Relaxed structures: P21/m In6S7(101) on Fd-3m Si(110)

1 cell of In6S7(101) on 4 of Si(110), with [010] along [1-10]; the film is strained by +3.0% and −1.2% in the plane and −1.0% along its normal. The learned potential PET-MAD placed the film on the substrate, for up to three pairs of terminations. DFT then relaxed up to 6 Å on each side of the interface, with the rest of the substrate held and the rest of the film rigid, and the same atoms of each slab alone.

The interface (8 H, 48 In, 56 S and 96 Si atoms), relaxed in r2SCAN+rVV10:
208
Lattice="3.8403 0 0 0 21.724 0 0 0 67.2" pbc="T T F"
H 0.008 2.223 7.487
H 1.932 4.58 7.487
H 0.008 7.654 7.487
H 1.932 10.011 7.487
H 0.008 13.085 7.487
H 1.932 15.442 7.487
H 0.008 18.516 7.487
H 1.932 20.873 7.487
Si 1.927 0.02 8.703
Si 0.008 1.355 8.704
Si 1.927 5.451 8.703
Si 0.008 6.786 8.704
Si 1.927 10.882 8.703
Si 0.008 12.217 8.704
Si 1.927 16.313 8.703
Si 0.008 17.648 8.704
Si 0.006 2.723 10.603
Si 1.927 4.077 10.602
Si 0.006 8.154 10.603
Si 1.927 9.508 10.602
Si 0.006 13.585 10.603
Si 1.927 14.939 10.602
Si 0.006 19.016 10.603
Si 1.927 20.37 10.602
Si 1.922 0.004 12.517
Si 0.004 1.359 12.516
Si 1.922 5.435 12.517
Si 0.004 6.79 12.516
Si 1.922 10.866 12.517
Si 0.004 12.221 12.516
Si 1.922 16.297 12.517
Si 0.004 17.652 12.516
Si 0 2.715 14.431
Si 1.92 4.073 14.431
Si 0 8.146 14.431
Si 1.92 9.504 14.431
Si 0 13.578 14.431
Si 1.92 14.935 14.431
Si 0 19.009 14.431
Si 1.92 20.366 14.431
Si 1.92 0 16.351
Si 0 1.358 16.351
Si 1.92 5.431 16.351
Si 0 6.789 16.351
Si 1.92 10.862 16.351
Si 0 12.22 16.351
Si 1.92 16.293 16.351
Si 0 17.651 16.351
Si 0 2.715 18.271
Si 1.92 4.073 18.271
Si 0 8.146 18.271
Si 1.92 9.504 18.271
Si 0 13.578 18.271
Si 1.92 14.935 18.271
Si 0 19.009 18.271
Si 1.92 20.366 18.271
Si 1.92 0 20.191
Si 0 1.358 20.191
Si 1.92 5.431 20.191
Si 0 6.789 20.191
Si 1.92 10.862 20.191
Si 0 12.22 20.191
Si 1.92 16.293 20.191
Si 0 17.651 20.191
Si 0 2.715 22.111
Si 1.92 4.073 22.111
Si 0 8.146 22.111
Si 1.92 9.504 22.111
Si 0 13.578 22.111
Si 1.92 14.935 22.111
Si 0 19.009 22.111
Si 1.92 20.366 22.111
Si 1.92 0 24.031
Si 0 1.358 24.031
Si 1.92 5.431 24.031
Si 0 6.789 24.031
Si 1.92 10.862 24.031
Si 0 12.22 24.031
Si 1.92 16.293 24.031
Si 0 17.651 24.031
Si 3.804 2.758 25.933
Si 0.016 13.575 25.918
Si 1.917 20.368 25.944
Si 1.887 4.114 25.978
Si 0.013 8.134 25.978
Si 1.938 9.493 25.964
Si 1.937 14.917 25.958
Si 0.007 18.992 25.972
Si 1.841 0.079 27.811
Si 0.06 12.214 27.796
Si 0.053 17.537 27.841
Si 3.768 1.437 27.869
Si 1.894 5.463 27.924
Si 1.96 10.857 27.877
Si 1.98 16.206 27.938
Si 3.807 6.827 27.955
Si 1.819 20.236 29.498
Si 3.733 18.923 29.675
Si 3.839 2.832 29.788
Si 3.761 8.321 29.817
Si 0.154 13.425 29.783
Si 2.097 14.735 29.8
Si 1.887 4.205 29.927
Si 1.858 9.724 29.961
S 0.41 1.331 31.358
In 0.095 11.34 31.402
S 3.654 7.453 31.827
S 2.531 15.615 31.809
In 2.445 21.227 31.796
In 1.717 5.783 32.078
In 3.023 18.163 32.135
S 2.879 3.738 33.351
S 0.929 12.717 33.537
In 0.933 2.072 33.856
In 0.942 15.298 33.875
S 1.029 17.928 33.85
S 2.769 0.256 34.286
S 1.25 6.432 34.706
S 2.893 9.775 35.228
In 2.887 12.31 35.321
In 3.179 5.044 35.542
S 2.872 15.068 35.588
S 0.846 2.795 36.28
In 2.965 18.731 36.336
In 2.895 0.934 36.767
In 0.974 9.718 36.911
S 0.972 12.266 37.101
S 0.974 20.931 37.288
S 2.894 5.566 38.035
In 0.974 7.212 38.15
In 2.895 15.317 38.327
S 0.975 16.966 38.44
S 2.893 1.6 39.195
S 2.893 10.268 39.37
In 2.889 12.813 39.571
In 0.973 21.595 39.715
In 0.971 3.761 40.056
S 2.894 19.723 40.372
S 0.972 7.342 40.769
In 0.971 17.809 40.897
In 0.974 9.998 41.163
S 0.971 12.631 41.293
S 2.89 16.23 41.567
S 0.974 0.64 42.13
S 2.894 4.233 42.405
In 2.893 6.866 42.533
In 2.893 20.784 42.799
S 2.893 9.525 42.925
S 0.97 18.867 43.325
In 2.888 13.109 43.64
In 2.895 17 43.986
In 0.974 4.059 44.131
S 0.972 6.607 44.321
S 0.974 15.272 44.507
S 2.894 21.631 45.254
In 0.974 1.554 45.369
In 2.895 9.659 45.547
S 0.975 11.307 45.659
S 2.893 17.665 46.414
S 2.893 4.609 46.59
In 2.889 7.154 46.791
In 0.973 15.936 46.935
In 0.971 19.827 47.275
S 2.894 14.064 47.592
S 0.972 1.683 47.988
In 0.971 12.15 48.116
In 0.974 4.339 48.383
S 0.971 6.973 48.512
S 2.89 10.571 48.786
S 0.974 16.706 49.35
S 2.894 20.298 49.624
In 2.893 1.207 49.752
In 2.893 15.125 50.018
S 2.893 3.866 50.144
S 0.97 13.209 50.545
In 2.888 7.45 50.859
In 2.895 11.341 51.206
In 0.974 20.124 51.35
S 0.972 0.948 51.54
S 0.974 9.614 51.727
S 2.894 15.972 52.474
In 0.974 17.619 52.589
In 2.895 4 52.766
S 0.975 5.649 52.879
S 2.893 12.006 53.634
S 2.893 20.675 53.809
In 2.889 1.496 54.01
In 0.973 10.278 54.154
In 1 14.262 54.284
S 3.055 8.393 54.833
S 0.988 17.735 55.174
In 0.918 6.446 55.382
In 0.981 20.36 55.618
S 0.961 1.352 55.759
S 2.815 4.862 55.982
S 2.926 14.707 56.557
S 1.056 10.892 56.652
In 2.916 17.452 57.022
S 2.905 20.053 57.33
In 2.998 9.268 57.374
S 1.219 7.497 57.878
In 2.877 1.353 58.097
In 1.007 14.604 58.203
In 2.346 5.205 58.445
S 0.995 17.011 58.721
In 1.062 11.984 59.065
S 0.428 4.154 59.501
S 2.986 10.519 59.715

The strained slab of P21/m In6S7(101) alone (48 In and 56 S atoms), relaxed in r2SCAN+rVV10:
104
Lattice="3.8403 0 0 0 21.724 0 0 0 43.2" pbc="T T F"
S 1.062 0.701 7.326
S 2.261 7.014 7.516
In 2.981 20.946 7.957
S 2.904 15.895 8.306
In 0.341 6.037 8.613
In 2.911 18.31 8.828
In 1.004 9.907 9.017
S 3.138 3.708 9.205
In 1.081 1.932 9.682
S 0.973 12.853 9.716
In 0.982 15.458 10.014
S 2.983 0.313 10.394
S 0.989 18.197 10.472
S 0.853 6.354 11.075
S 2.869 9.841 11.279
In 2.887 12.561 11.439
In 2.792 4.78 11.677
S 2.895 15.182 11.868
S 1.165 2.792 12.217
In 2.888 18.633 12.763
In 2.88 0.911 12.908
In 0.959 9.694 13.053
S 0.957 12.242 13.242
S 0.959 20.908 13.429
S 2.879 5.542 14.176
In 0.959 7.189 14.291
In 2.88 15.294 14.469
S 0.96 16.943 14.581
S 2.878 1.576 15.336
S 2.878 10.245 15.512
In 2.874 12.79 15.713
In 0.958 21.572 15.856
In 0.956 3.738 16.197
S 2.879 19.7 16.513
S 0.957 7.319 16.91
In 0.956 17.785 17.038
In 0.959 9.975 17.304
S 0.956 12.608 17.434
S 2.875 16.206 17.708
S 0.959 0.617 18.272
S 2.879 4.21 18.546
In 2.878 6.842 18.674
In 2.878 20.76 18.94
S 2.878 9.501 19.066
S 0.955 18.844 19.467
In 2.873 13.085 19.781
In 2.88 16.976 20.128
In 0.959 4.036 20.272
S 0.957 6.584 20.462
S 0.959 15.249 20.649
S 2.879 21.608 21.396
In 0.959 1.53 21.51
In 2.88 9.635 21.688
S 0.96 11.284 21.8
S 2.878 17.642 22.556
S 2.878 4.586 22.731
In 2.874 7.131 22.932
In 0.958 15.913 23.076
In 0.956 19.803 23.416
S 2.879 14.041 23.733
S 0.957 1.66 24.13
In 0.956 12.127 24.257
In 0.959 4.316 24.524
S 0.956 6.949 24.654
S 2.875 10.547 24.927
S 0.959 16.682 25.491
S 2.879 20.275 25.766
In 2.878 1.184 25.894
In 2.878 15.102 26.16
S 2.878 3.843 26.286
S 0.955 13.185 26.686
In 2.873 7.427 27.001
In 2.88 11.318 27.347
In 0.959 20.101 27.492
S 0.957 0.925 27.681
S 0.959 9.59 27.868
S 2.879 15.949 28.615
In 0.959 17.596 28.73
In 2.88 3.977 28.907
S 0.96 5.625 29.02
S 2.878 11.983 29.775
S 2.878 20.651 29.951
In 2.874 1.472 30.152
In 0.958 10.254 30.295
In 0.985 14.239 30.426
S 3.04 8.37 30.974
S 0.973 17.712 31.316
In 0.903 6.423 31.524
In 0.966 20.337 31.76
S 0.946 1.329 31.901
S 2.8 4.839 32.123
S 2.911 14.684 32.698
S 1.041 10.868 32.793
In 2.901 17.429 33.163
In 2.983 9.244 33.516
S 2.89 20.03 33.471
S 1.204 7.474 34.019
In 2.862 1.33 34.238
In 0.992 14.58 34.344
In 2.331 5.182 34.586
S 0.98 16.988 34.863
In 1.047 11.961 35.207
S 0.413 4.131 35.642
S 2.971 10.495 35.857
